Relaxed structures from a DFT study of these cases:
- (cyclopentadienyl)tris(dimethylamido)hafnium adsorbed on a full inhibitor layer of pivalic acid (bound by tBuCOOH + OH* → C5H9O2* + H2O; 2.8 per nm²) on amorphous SiO2 with 4.1 OH per nm²
- the reaction O-H* + HfCp(NMe2)3 → O-Hf(C5H5)(NMe2)2* + HNMe2 (HfCp(NMe2)3 = (cyclopentadienyl)tris(dimethylamido)hafnium) at a full inhibitor layer of pivalic acid (bound by tBuCOOH + OH* → C5H9O2* + H2O; 2.8 per nm²) on amorphous SiO2 with 4.1 OH per nm²
- the reaction [C5H9O2]* + HfCp(NMe2)3 → NMe2* + [C5H9O2]Hf(C5H5)(NMe2)2 (HfCp(NMe2)3 = (cyclopentadienyl)tris(dimethylamido)hafnium) at a full inhibitor layer of pivalic acid (bound by tBuCOOH + OH* → C5H9O2* + H2O; 2.8 per nm²) on amorphous SiO2 with 4.1 OH per nm²
- (cyclopentadienyl)tris(dimethylamido)hafnium adsorbed on a full inhibitor layer of pivalic acid (bound by tBuCOOH + OH* → C5H9O2* + H2O; 2.8 per nm²), less one molecule per cell, on amorphous SiO2 with 4.1 OH per nm²
- the reaction O-H* + HfCp(NMe2)3 → O-Hf(C5H5)(NMe2)2* + HNMe2 (HfCp(NMe2)3 = (cyclopentadienyl)tris(dimethylamido)hafnium) at a full inhibitor layer of pivalic acid (bound by tBuCOOH + OH* → C5H9O2* + H2O; 2.8 per nm²), less one molecule per cell, on amorphous SiO2 with 4.1 OH per nm²
- the reaction [C5H9O2]* + HfCp(NMe2)3 → NMe2* + [C5H9O2]Hf(C5H5)(NMe2)2 (HfCp(NMe2)3 = (cyclopentadienyl)tris(dimethylamido)hafnium) at a full inhibitor layer of pivalic acid (bound by tBuCOOH + OH* → C5H9O2* + H2O; 2.8 per nm²), less one molecule per cell, on amorphous SiO2 with 4.1 OH per nm²

They can include metastable forms and reference structures, such as a clean host or a free molecule. Learned potentials proposed many of the starting structures, and made any amorphous part.

A slab (C31H67HfN3O64Si29), relaxed in r2SCAN+rVV10 with the first 34 atoms held:
195
Lattice="12.0481 0 0 -0.1842 12.0409 0 0 0 30" pbc="T T F"
H 6.495 8.504 6
H 1.397 2.37 6.221
H 5.891 4.253 6.189
H 11.44 11.547 6.236
O 0.269 11.591 6.618
O 0.771 2.226 6.933
O 8.161 3.645 7.092
H 10.633 4.226 7.212
Si 6.606 3.958 7.436
Si 6.571 8.685 7.449
Si 0.771 0.764 7.654
O 7.192 10.182 7.744
H 2.94 4.14 7.884
Si 9.444 3.98 8.027
O 5.941 2.668 8.148
O 7.549 7.546 8.092
O 5.076 8.57 8.086
O 2.237 0.405 8.21
O 6.488 5.182 8.481
O 9.145 0.083 8.704
O 11.695 0.874 8.784
O 9.067 5.368 8.81
O 3.884 10.753 8.875
O 9.703 2.679 8.951
Si 7.654 6.183 8.968
Si 7.948 10.878 9.001
Si 3.326 0.06 9.346
Si 10.2 1.178 9.301
Si 4.285 9.267 9.312
O 8.806 9.659 9.647
O 2.968 8.441 9.835
O 6.863 11.426 10.101
O 5.329 9.28 10.562
O 2.308 11.819 10.685
Si 2.998 4.301 9.334
O 2.967 5.896 9.487
O 4.471 1.168 9.659
Si 5.356 2.522 9.664
O 4.376 3.756 9.983
O 1.794 3.596 10.16
O 7.31 6.452 10.519
Si 2.831 7.031 10.597
O 6.526 2.639 10.802
O 10.339 1.103 10.904
Si 9.199 9.469 11.212
O 1.409 6.801 11.358
O 10.687 9.992 11.454
O 11.735 3.288 11.581
O 4.134 7.035 11.58
Si 1.307 3.319 11.684
O 9.016 7.956 11.732
Si 7.104 11.473 11.714
O 9.045 3.165 11.785
Si 10.465 2.36 11.931
Si 4.978 8.398 11.918
Si 7.603 2.442 11.995
Si 7.677 7.071 11.957
Si 2.005 0.301 12.129
O 7.923 0.864 12.072
O 8.188 10.359 12.093
O 1.971 1.931 12.217
O 0.316 11.816 12.257
O 6.415 7.946 12.511
O 1.727 4.572 12.661
Si 11.462 10.591 12.734
O 5.875 11.271 12.749
Si 1.203 6.108 12.825
O 4.003 9.233 12.897
O 7.997 5.909 13.024
O 0.322 9.345 13.224
O 2.791 11.616 13.197
O 10.762 1.785 13.404
O 7.106 2.797 13.511
O 11.763 6.068 13.503
O 1.961 7.194 13.786
H 4.468 6.159 13.898
Si 3.369 10.307 13.938
O 10.424 11.19 13.851
Si 1.166 8.521 14.326
Si 10.317 0.638 14.434
H 5.191 4.621 14.408
Si 5.957 11.284 14.403
Si 8.605 5.684 14.499
O 9.356 4.267 14.608
C 4.532 5.437 14.712
O 8.793 0.989 14.821
Si 7.423 1.843 14.794
O 6.233 0.772 14.905
H 3.535 5.035 14.892
O 9.663 6.873 14.862
O 2.268 9.555 14.879
O 4.54 10.743 14.944
O 1.074 0.408 15.025
Si 11.252 6.612 14.964
H 7.104 9.479 15.041
O 7.19 10.446 14.999
O 0.053 7.948 15.367
H 9.511 3.933 15.522
O 6.683 7.784 15.465
O 7.34 5.653 15.567
C 6.411 6.624 15.681
H 4.154 8.049 15.694
O 11.094 0.764 15.897
C 0.377 0.537 16
C 5.034 6.096 16.013
O 7.351 2.7 16.188
O 11.445 5.609 16.252
O 1.545 5.001 16.373
C 4.139 7.252 16.432
H 3.115 6.891 16.538
H 5.712 4.2 16.815
C 0.559 5.404 16.934
H 2.529 11.467 16.921
H 2.846 1.184 16.957
O 9.305 3.257 17.108
C 5.077 5.03 17.106
C 8.215 2.74 17.22
H 4.063 4.656 17.26
H 4.557 9.897 17.309
H 7.821 0.117 17.44
C 2.382 0.324 17.443
C 0.861 0.437 17.432
H 4.477 7.665 17.387
H 8.094 9.015 17.359
H 0.379 10.318 17.508
H 5.726 1.632 17.746
H 6.234 10.299 17.663
H 0.851 2.58 17.753
H 1.066 7.826 17.981
C 0.045 11.214 18.036
H 11.006 11.257 17.978
H 5.434 5.44 18.056
H 11.357 7.594 18.06
C 5.231 10.261 18.092
C 0.408 1.685 18.195
H 11.372 1.798 18.17
H 7.344 6.571 18.171
C 8.238 0.594 18.33
H 9.327 0.568 18.254
C 8.361 8.552 18.298
H 4.924 11.293 18.323
C 0.464 5.766 18.408
H 2.735 0.272 18.475
C 7.738 2.047 18.483
C 0.263 7.29 18.491
C 6.217 2.048 18.627
H 10.385 5.319 18.552
H 2.61 5.944 18.711
C 7.963 7.259 18.726
H 5.832 3.054 18.795
H 3.176 8.865 18.917
H 11.431 3.982 19.038
H 1.98 4.321 19.011
C 11.315 5.065 19.057
C 1.764 5.386 19.114
H 0.339 11.121 19.085
H 7.926 0.015 19.204
H 0.736 1.618 19.235
C 9.179 9.104 19.307
N 5.187 9.418 19.272
H 9.629 10.085 19.29
H 5.947 1.434 19.489
H 0.268 7.585 19.543
H 9.477 2.658 19.642
C 8.39 2.702 19.7
C 3.815 9.275 19.716
H 8.096 3.751 19.78
C 8.545 7.015 19.992
H 3.376 10.249 19.992
H 11.241 5.389 20.098
H 1.675 5.62 20.177
H 5.464 6.306 20.227
Hf 6.846 8.853 20.336
C 9.294 8.156 20.353
H 8.065 2.185 20.605
H 8.425 6.121 20.585
H 3.75 8.617 20.584
C 5.43 6.403 21.317
H 9.844 8.28 21.274
N 7.311 10.514 21.445
H 6.444 0.314 21.535
H 5.236 10.908 21.51
H 8.848 0.09 21.59
H 4.376 6.285 21.613
H 9.408 10.526 21.623
H 5.987 5.554 21.747
N 5.962 7.679 21.743
C 8.537 11.094 21.942
C 6.179 11.313 21.886
H 8.544 11.133 23.042
H 6.118 11.351 22.984
C 5.913 7.826 23.178
H 6.328 8.789 23.477
H 4.879 7.767 23.552
H 6.483 7.035 23.69

A slab (C31H67HfN3O64Si29), relaxed in r2SCAN+rVV10 with the first 34 atoms held:
195
Lattice="12.0481 0 0 -0.1842 12.0409 0 0 0 30" pbc="T T F"
H 6.495 8.504 6
H 1.397 2.37 6.221
H 5.891 4.253 6.189
H 11.44 11.547 6.236
O 0.269 11.591 6.618
O 0.771 2.226 6.933
O 8.161 3.645 7.092
H 10.633 4.226 7.212
Si 6.606 3.958 7.436
Si 6.571 8.685 7.449
Si 0.771 0.764 7.654
O 7.192 10.182 7.744
H 2.94 4.14 7.884
Si 9.444 3.98 8.027
O 5.941 2.668 8.148
O 7.549 7.546 8.092
O 5.076 8.57 8.086
O 2.237 0.405 8.21
O 6.488 5.182 8.481
O 9.145 0.083 8.704
O 11.695 0.874 8.784
O 9.067 5.368 8.81
O 3.884 10.753 8.875
O 9.703 2.679 8.951
Si 7.654 6.183 8.968
Si 7.948 10.878 9.001
Si 3.326 0.06 9.346
Si 10.2 1.178 9.301
Si 4.285 9.267 9.312
O 8.806 9.659 9.647
O 2.968 8.441 9.835
O 6.863 11.426 10.101
O 5.329 9.28 10.562
O 2.308 11.819 10.685
Si 3.001 4.302 9.333
O 2.984 5.896 9.482
O 4.473 1.166 9.658
Si 5.358 2.52 9.667
O 4.375 3.752 9.985
O 1.79 3.605 10.156
O 7.309 6.452 10.516
Si 2.833 7.029 10.593
O 6.52 2.633 10.815
O 10.339 1.104 10.905
Si 9.192 9.472 11.213
O 1.405 6.792 11.339
O 10.674 10.011 11.459
O 11.736 3.288 11.585
O 4.125 7.037 11.59
Si 1.308 3.32 11.68
O 9.02 7.956 11.73
Si 7.098 11.474 11.716
O 9.041 3.166 11.778
Si 10.461 2.363 11.93
Si 4.978 8.397 11.917
Si 7.604 2.44 12.006
Si 7.682 7.069 11.952
Si 2.006 0.304 12.129
O 7.924 0.86 12.083
O 8.173 10.351 12.095
O 1.977 1.934 12.205
O 0.319 11.815 12.258
O 6.416 7.94 12.498
O 1.737 4.572 12.657
Si 11.452 10.601 12.74
O 5.863 11.282 12.748
Si 1.209 6.106 12.81
O 4.009 9.241 12.897
O 8.011 5.897 13.005
O 0.3 9.344 13.224
O 2.797 11.622 13.197
O 10.744 1.792 13.407
O 7.125 2.797 13.53
O 11.773 6.056 13.496
O 1.96 7.206 13.76
H 4.624 5.669 13.851
Si 3.371 10.313 13.939
O 10.427 11.205 13.866
Si 1.161 8.525 14.314
Si 5.953 11.291 14.401
Si 10.324 0.653 14.454
Si 8.634 5.664 14.472
O 9.399 4.255 14.572
Si 7.426 1.847 14.821
H 5.233 4.294 14.787
C 4.606 5.184 14.83
O 9.679 6.861 14.846
O 1.082 0.648 14.91
O 6.234 0.777 14.909
O 8.803 1.001 14.867
O 2.255 9.569 14.866
H 3.579 4.885 15.042
Si 11.265 6.602 14.954
H 4.095 7.818 15.03
H 7.123 9.487 15.008
O 7.187 10.456 14.993
O 4.537 10.748 14.955
O 6.766 7.739 15.266
O 0.065 7.937 15.363
H 9.533 3.909 15.485
O 7.375 5.616 15.548
C 6.461 6.607 15.57
C 0.439 0.716 15.929
O 11.134 0.788 15.902
C 5.077 6.144 15.94
C 4.175 7.361 16.011
O 7.318 2.691 16.23
O 11.449 5.603 16.25
H 3.176 7.061 16.332
O 1.577 5.144 16.493
H 3.068 0.37 16.589
H 4.581 8.103 16.696
H 2.637 2.068 16.818
C 0.534 5.479 16.993
O 9.314 3.267 17.059
H 7.964 8.594 17.138
C 2.518 1.062 17.226
C 8.216 2.783 17.231
H 5.806 4.561 17.214
H 1.227 10.58 17.169
C 1.04 0.683 17.319
C 5.118 5.4 17.275
H 7.23 0.297 17.549
H 4.12 5.015 17.493
H 4.691 10.187 17.575
H 0.373 2.67 17.849
C 0.709 11.278 17.829
H 7.232 10.012 17.883
H 11.706 10.987 17.898
H 11.265 7.665 18.004
H 8.924 0.373 18.057
H 5.627 2.206 18.081
H 5.433 6.064 18.086
H 0.968 7.909 18.07
C 7.823 9.117 18.091
H 2.956 1.032 18.226
C 0.301 1.652 18.238
C 7.903 0.648 18.334
H 11.294 1.397 18.319
H 7.956 6.478 18.268
H 8.818 9.449 18.433
C 7.763 2.17 18.544
H 10.258 5.386 18.463
C 0.338 5.842 18.458
C 0.132 7.368 18.517
H 3.425 8.02 18.532
C 4.294 10.071 18.574
H 2.469 5.966 18.849
H 1.162 11.199 18.821
C 6.308 2.5 18.88
H 11.266 4.067 19.047
C 11.152 5.15 19.038
H 6.177 3.564 19.078
N 7.177 8.273 19.082
C 3.611 8.932 19.076
H 0.751 1.629 19.234
H 1.777 4.381 19.184
C 1.589 5.455 19.241
C 7.893 7.024 19.223
H 7.644 0.13 19.262
H 9.711 2.357 19.494
H 4.781 12.014 19.536
H 8.931 7.194 19.555
H 0.054 7.669 19.564
C 4.322 11.039 19.602
C 8.676 2.64 19.673
H 6.036 1.959 19.79
H 8.636 3.726 19.78
H 7.407 6.379 19.958
H 11.006 5.489 20.067
H 1.465 5.731 20.29
Hf 5.783 9.068 20.346
H 4.337 6.426 20.374
C 3.213 9.205 20.404
H 8.351 2.189 20.612
C 3.656 10.504 20.733
H 8.651 9.274 20.94
H 2.691 8.525 21.061
H 8.948 11.018 21.069
H 5.396 5.428 21.372
C 4.799 6.353 21.362
N 6.934 10.425 21.368
C 8.364 10.179 21.479
N 5.618 7.511 21.647
H 7.363 0.454 21.713
H 3.512 10.994 21.684
H 5.543 11.875 21.998
H 3.992 6.225 22.101
C 6.601 11.634 22.086
H 8.669 10.061 22.53
C 6.243 7.397 22.946
H 6.888 6.506 23.003
H 6.856 8.275 23.156
H 6.837 11.543 23.157
H 5.496 7.304 23.749

A slab (C31H67HfN3O64Si29), relaxed in r2SCAN+rVV10 with the first 34 atoms held:
195
Lattice="12.0481 0 0 -0.1842 12.0409 0 0 0 30" pbc="T T F"
H 6.495 8.504 6
H 1.397 2.37 6.221
H 5.891 4.253 6.189
H 11.44 11.547 6.236
O 0.269 11.591 6.618
O 0.771 2.226 6.933
O 8.161 3.645 7.092
H 10.633 4.226 7.212
Si 6.606 3.958 7.436
Si 6.571 8.685 7.449
Si 0.771 0.764 7.654
O 7.192 10.182 7.744
H 2.94 4.14 7.884
Si 9.444 3.98 8.027
O 5.941 2.668 8.148
O 7.549 7.546 8.092
O 5.076 8.57 8.086
O 2.237 0.405 8.21
O 6.488 5.182 8.481
O 9.145 0.083 8.704
O 11.695 0.874 8.784
O 9.067 5.368 8.81
O 3.884 10.753 8.875
O 9.703 2.679 8.951
Si 7.654 6.183 8.968
Si 7.948 10.878 9.001
Si 3.326 0.06 9.346
Si 10.2 1.178 9.301
Si 4.285 9.267 9.312
O 8.806 9.659 9.647
O 2.968 8.441 9.835
O 6.863 11.426 10.101
O 5.329 9.28 10.562
O 2.308 11.819 10.685
Si 2.998 4.302 9.335
O 2.967 5.896 9.488
O 4.472 1.168 9.659
Si 5.357 2.522 9.666
O 4.376 3.756 9.984
O 1.792 3.595 10.159
O 7.312 6.45 10.521
Si 2.83 7.031 10.599
O 6.525 2.639 10.806
O 10.341 1.104 10.905
Si 9.199 9.47 11.212
O 1.408 6.801 11.359
O 10.688 9.996 11.452
O 11.735 3.29 11.584
O 4.133 7.035 11.582
Si 1.307 3.32 11.685
O 9.019 7.956 11.733
Si 7.104 11.474 11.714
O 9.046 3.165 11.788
Si 10.466 2.36 11.934
Si 4.977 8.398 11.918
Si 7.605 2.442 11.998
Si 7.678 7.072 11.957
Si 2.006 0.303 12.129
O 7.925 0.863 12.074
O 8.186 10.358 12.093
O 1.971 1.932 12.217
O 0.321 11.811 12.263
O 6.415 7.948 12.507
O 1.731 4.572 12.661
Si 11.461 10.588 12.736
O 5.872 11.278 12.745
Si 1.207 6.107 12.828
O 4 9.236 12.893
O 7.997 5.914 13.03
O 0.311 9.335 13.227
O 2.798 11.623 13.195
O 10.765 1.783 13.407
O 7.11 2.797 13.517
O 11.771 6.062 13.513
O 1.967 7.196 13.784
H 4.509 5.974 13.869
Si 3.369 10.312 13.935
O 10.422 11.189 13.851
Si 1.167 8.519 14.327
Si 10.321 0.637 14.439
Si 5.958 11.287 14.4
H 5.229 4.486 14.512
Si 8.611 5.689 14.503
O 9.363 4.272 14.603
C 4.56 5.318 14.74
O 8.798 0.993 14.829
Si 7.426 1.844 14.8
O 6.237 0.773 14.91
H 3.561 4.925 14.932
O 9.673 6.874 14.87
O 2.263 9.563 14.872
O 4.541 10.746 14.94
O 1.081 0.447 15.014
Si 11.26 6.607 14.974
H 7.113 9.482 15.023
O 7.195 10.45 14.988
O 6.663 7.772 15.403
O 0.065 7.943 15.377
H 9.521 3.933 15.514
H 4.108 7.974 15.505
O 7.351 5.657 15.579
C 6.403 6.615 15.653
O 11.101 0.744 15.903
C 0.386 0.521 15.996
C 5.033 6.082 15.995
O 7.357 2.696 16.202
O 11.449 5.606 16.265
C 4.111 7.248 16.313
O 1.55 5 16.398
H 3.096 6.875 16.454
H 2.528 11.362 16.879
H 2.87 1.076 16.951
H 5.784 4.303 16.983
C 0.562 5.403 16.954
O 9.326 3.259 17.092
C 8.24 2.736 17.218
C 5.089 5.116 17.178
H 4.443 7.747 17.226
H 4.798 9.915 17.183
H 4.093 4.693 17.327
H 7.766 0.12 17.398
C 2.394 0.213 17.42
C 0.874 0.352 17.42
H 7.865 8.384 17.383
H 0.306 10.245 17.382
H 6.464 10.162 17.714
H 5.745 1.665 17.827
H 0.931 2.479 17.833
C 5.426 10.168 18.044
C 0.041 11.118 17.984
H 11.002 11.199 18.006
H 5.379 5.636 18.095
H 11.23 7.506 18.101
H 0.922 7.855 18.055
H 9.321 0.504 18.154
C 0.451 1.581 18.229
H 11.419 1.729 18.192
C 8.237 0.567 18.275
H 5.166 11.2 18.334
C 0.454 5.752 18.43
H 7.724 5.925 18.418
C 8.183 8.1 18.374
H 2.75 0.135 18.45
C 7.793 2.03 18.484
C 0.149 7.257 18.541
H 10.414 5.147 18.569
H 3.18 8.962 18.642
C 6.278 2.074 18.686
H 2.591 6.05 18.726
H 5.924 3.09 18.86
C 8.101 6.801 18.928
H 11.556 3.889 19.05
H 2.052 4.392 19.015
H 0.399 10.948 19.002
C 11.359 4.96 19.074
C 1.778 5.443 19.127
N 5.219 9.249 19.143
H 8.945 10.009 19.23
H 7.754 12.029 19.152
H 0.758 1.46 19.271
C 8.756 8.951 19.345
C 3.812 9.221 19.506
H 6.026 1.474 19.564
H 9.602 2.529 19.585
H 0.117 7.529 19.599
C 8.521 2.621 19.689
H 8.286 3.68 19.812
H 3.473 10.206 19.868
H 11.261 5.272 20.117
H 6.468 5.051 20.177
H 1.68 5.662 20.192
C 8.628 6.85 20.242
Hf 6.535 8.267 20.348
H 3.616 8.488 20.292
H 4.757 4.809 20.545
C 9.035 8.179 20.501
H 8.209 2.094 20.593
C 5.697 5.242 20.923
H 8.694 6.021 20.933
H 5.55 11.191 20.945
N 5.563 6.658 21.185
H 9.468 8.546 21.419
H 5.963 4.683 21.836
H 3.556 6.515 21.857
N 6.46 9.576 21.913
C 6.016 10.951 21.902
H 6.849 11.656 22.065
C 4.543 6.866 22.2
H 4.458 7.923 22.457
H 5.28 11.143 22.699
H 4.779 6.309 23.12
H 7.381 8.176 23.182
C 7.064 9.224 23.18
H 7.946 9.844 23.409
H 6.354 9.351 24.012

A slab (C20H44O64Si29), relaxed in r2SCAN+rVV10 with the first 34 atoms held:
157
Lattice="12.0481 0 0 -0.1842 12.0409 0 0 0 27.5" pbc="T T F"
H 6.495 8.504 6
H 1.397 2.37 6.221
H 5.891 4.253 6.189
H 11.44 11.547 6.235
O 0.269 11.591 6.618
O 0.771 2.226 6.933
O 8.161 3.645 7.092
H 10.633 4.226 7.212
Si 6.606 3.958 7.436
Si 6.571 8.685 7.449
Si 0.771 0.764 7.654
O 7.192 10.182 7.743
H 2.94 4.14 7.884
Si 9.444 3.98 8.027
O 5.941 2.668 8.148
O 7.549 7.546 8.092
O 5.076 8.57 8.086
O 2.237 0.405 8.21
O 6.488 5.182 8.481
O 9.145 0.083 8.704
O 11.695 0.874 8.784
O 9.067 5.368 8.81
O 3.884 10.753 8.875
O 9.703 2.679 8.951
Si 7.654 6.183 8.968
Si 7.948 10.878 9
Si 3.326 0.06 9.347
Si 10.2 1.178 9.301
Si 4.285 9.267 9.312
O 8.806 9.659 9.647
O 2.968 8.441 9.835
O 6.863 11.426 10.101
O 5.329 9.28 10.562
O 2.308 11.819 10.685
Si 2.998 4.303 9.333
O 2.973 5.897 9.486
O 4.471 1.168 9.659
Si 5.354 2.523 9.662
O 4.374 3.756 9.983
O 1.793 3.601 10.159
O 7.312 6.451 10.521
Si 2.834 7.031 10.597
O 6.529 2.644 10.792
O 10.34 1.106 10.905
Si 9.197 9.473 11.213
O 1.412 6.799 11.357
O 10.685 9.998 11.458
O 11.739 3.294 11.582
O 4.133 7.036 11.586
Si 1.311 3.321 11.684
O 9.014 7.959 11.734
Si 7.102 11.477 11.714
O 9.046 3.172 11.775
Si 10.465 2.368 11.925
Si 4.978 8.399 11.92
Si 7.604 2.451 11.985
Si 7.676 7.073 11.959
Si 2.008 0.302 12.13
O 7.916 0.87 12.073
O 8.189 10.365 12.093
O 1.974 1.932 12.212
O 0.322 11.812 12.264
O 6.414 7.947 12.512
O 1.74 4.572 12.662
Si 11.456 10.596 12.741
O 5.87 11.269 12.743
Si 1.217 6.107 12.825
O 4.001 9.235 12.898
O 7.995 5.913 13.031
O 0.304 9.343 13.237
O 2.796 11.622 13.202
O 10.753 1.798 13.402
O 7.101 2.819 13.495
O 11.779 6.059 13.507
O 1.97 7.201 13.783
Si 3.374 10.312 13.941
O 10.42 11.206 13.853
H 4.487 6.066 14.035
Si 1.169 8.524 14.327
Si 10.304 0.655 14.432
Si 5.954 11.294 14.398
Si 8.609 5.7 14.504
O 9.351 4.279 14.627
H 5.195 4.57 14.671
O 8.779 1.013 14.816
Si 7.403 1.859 14.775
O 9.679 6.885 14.845
O 6.211 0.792 14.873
C 4.554 5.419 14.912
O 2.263 9.567 14.876
O 1.068 0.581 14.978
Si 11.262 6.611 14.96
O 7.205 10.492 14.998
O 4.546 10.738 14.951
H 3.553 5.055 15.143
H 7.136 9.528 15.097
O 0.069 7.939 15.376
H 9.483 3.945 15.543
O 6.745 7.835 15.47
O 7.365 5.695 15.595
H 4.155 8.072 15.634
C 6.461 6.687 15.725
O 11.087 0.787 15.894
C 0.384 0.657 15.968
C 5.095 6.19 16.135
O 7.321 2.72 16.168
O 11.43 5.612 16.258
O 1.548 5.104 16.492
C 4.199 7.374 16.465
H 3.19 7.012 16.67
H 2.685 11.891 16.786
H 2.763 1.605 16.916
C 0.514 5.455 16.997
O 9.259 3.233 17.14
H 5.827 4.384 17.08
C 8.178 2.689 17.207
H 7.759 0.012 17.262
C 5.197 5.234 17.325
H 4.567 7.919 17.338
C 0.909 0.58 17.388
C 2.433 0.666 17.363
H 0.678 10.442 17.361
H 5.709 1.473 17.643
H 4.196 4.866 17.562
H 0.63 2.689 17.785
H 9.301 0.442 18.013
H 11.379 7.703 18.008
H 11.237 11.179 17.979
C 0.276 11.264 17.958
C 8.218 0.455 18.147
H 1.092 7.829 18.128
C 0.322 1.73 18.208
H 11.282 1.702 18.219
H 5.6 5.737 18.209
H 2.816 0.612 18.384
C 7.708 1.889 18.409
C 6.185 1.864 18.542
H 10.217 5.503 18.477
C 0.327 5.806 18.466
C 0.208 7.34 18.543
H 5.783 2.858 18.742
H 2.455 5.844 18.895
H 11.133 4.085 18.97
C 11.098 5.172 19.025
H 0.653 11.161 18.978
H 7.778 11.875 19.008
H 0.692 1.675 19.235
H 1.701 4.274 19.176
C 1.552 5.352 19.256
H 5.918 1.217 19.379
H 9.442 2.431 19.605
H 0.117 7.629 19.593
C 8.355 2.449 19.674
H 8.044 3.481 19.85
H 10.988 5.462 20.073
H 1.417 5.605 20.309
H 8.051 1.848 20.533

A slab (C20H44O64Si29), relaxed in r2SCAN+rVV10 with the first 34 atoms held:
157
Lattice="12.0481 0 0 -0.1842 12.0409 0 0 0 27.5" pbc="T T F"
H 6.495 8.504 6
H 1.397 2.37 6.221
H 5.891 4.253 6.189
H 11.44 11.547 6.235
O 0.269 11.591 6.618
O 0.771 2.226 6.933
O 8.161 3.645 7.092
H 10.633 4.226 7.212
Si 6.606 3.958 7.436
Si 6.571 8.685 7.449
Si 0.771 0.764 7.654
O 7.192 10.182 7.743
H 2.94 4.14 7.884
Si 9.444 3.98 8.027
O 5.941 2.668 8.148
O 7.549 7.546 8.092
O 5.076 8.57 8.086
O 2.237 0.405 8.21
O 6.488 5.182 8.481
O 9.145 0.083 8.704
O 11.695 0.874 8.784
O 9.067 5.368 8.81
O 3.884 10.753 8.875
O 9.703 2.679 8.951
Si 7.654 6.183 8.968
Si 7.948 10.878 9
Si 3.326 0.06 9.347
Si 10.2 1.178 9.301
Si 4.285 9.267 9.312
O 8.806 9.659 9.647
O 2.968 8.441 9.835
O 6.863 11.426 10.101
O 5.329 9.28 10.562
O 2.308 11.819 10.685
Si 2.999 4.303 9.334
O 2.973 5.897 9.485
O 4.471 1.168 9.659
Si 5.355 2.522 9.662
O 4.374 3.756 9.983
O 1.793 3.601 10.16
O 7.311 6.452 10.52
Si 2.834 7.031 10.597
O 6.527 2.642 10.796
O 10.34 1.106 10.904
Si 9.197 9.472 11.213
O 1.413 6.799 11.357
O 10.685 9.997 11.456
O 11.738 3.292 11.582
O 4.133 7.036 11.585
Si 1.311 3.321 11.685
O 9.014 7.958 11.734
Si 7.102 11.475 11.714
O 9.045 3.171 11.776
Si 10.464 2.367 11.926
Si 4.978 8.399 11.92
Si 7.604 2.448 11.988
Si 7.675 7.072 11.958
Si 2.008 0.304 12.13
O 7.916 0.868 12.074
O 8.188 10.364 12.093
O 1.976 1.933 12.213
O 0.321 11.814 12.261
O 6.414 7.948 12.512
O 1.738 4.572 12.664
Si 11.459 10.595 12.736
O 5.87 11.268 12.745
Si 1.215 6.107 12.825
O 4.001 9.234 12.898
O 7.991 5.91 13.027
O 0.311 9.343 13.227
O 2.795 11.621 13.202
O 10.752 1.795 13.401
O 7.106 2.813 13.502
O 11.776 6.061 13.504
O 1.968 7.2 13.784
Si 3.373 10.311 13.941
O 10.426 11.202 13.854
H 4.529 6.019 13.991
Si 1.168 8.525 14.324
Si 10.31 0.65 14.432
Si 5.954 11.289 14.4
Si 8.607 5.695 14.5
O 9.358 4.278 14.62
H 5.193 4.522 14.668
O 8.784 1.002 14.819
Si 7.41 1.852 14.781
O 9.672 6.886 14.84
O 6.216 0.786 14.88
C 4.561 5.386 14.88
O 2.26 9.568 14.876
O 1.072 0.6 14.962
Si 11.256 6.615 14.955
O 7.201 10.48 14.998
O 4.543 10.738 14.952
H 3.548 5.04 15.089
H 7.129 9.515 15.093
O 0.062 7.945 15.369
H 9.493 3.942 15.534
O 6.734 7.817 15.464
O 7.363 5.679 15.59
H 4.14 8.036 15.581
C 6.452 6.667 15.713
O 11.096 0.786 15.892
C 0.395 0.671 15.958
C 5.083 6.164 16.107
O 7.334 2.709 16.176
O 11.424 5.621 16.257
C 4.18 7.347 16.42
O 1.54 5.099 16.474
H 3.171 6.983 16.62
H 2.723 11.969 16.752
H 2.757 1.68 16.89
C 0.512 5.457 16.986
O 9.28 3.232 17.128
H 5.815 4.367 17.069
C 8.201 2.688 17.208
H 7.685 0.02 17.272
C 2.454 0.73 17.336
C 5.171 5.212 17.3
H 4.54 7.903 17.289
H 0.761 10.467 17.347
C 0.932 0.606 17.373
H 4.17 4.834 17.518
H 5.707 1.564 17.703
H 0.597 2.706 17.771
C 0.338 11.278 17.944
H 9.27 0.398 17.96
H 11.395 7.711 18.012
H 11.301 11.164 17.968
C 8.194 0.447 18.138
H 1.11 7.828 18.104
C 0.324 1.739 18.2
H 11.285 1.677 18.229
H 5.553 5.72 18.191
H 2.846 0.682 18.354
C 7.74 1.896 18.419
H 10.226 5.524 18.486
C 0.338 5.809 18.457
C 0.231 7.344 18.534
C 6.222 1.922 18.594
H 5.862 2.927 18.822
H 2.468 5.841 18.873
H 11.134 4.098 18.97
C 11.109 5.185 19.026
H 0.72 11.184 18.963
H 7.768 11.876 19.009
H 1.714 4.271 19.147
H 0.711 1.696 19.222
C 1.567 5.348 19.236
H 5.954 1.271 19.429
H 9.521 2.358 19.579
H 0.158 7.635 19.584
C 8.438 2.428 19.669
H 8.181 3.474 19.848
H 11.012 5.476 20.075
H 1.439 5.594 20.292
H 8.123 1.843 20.536
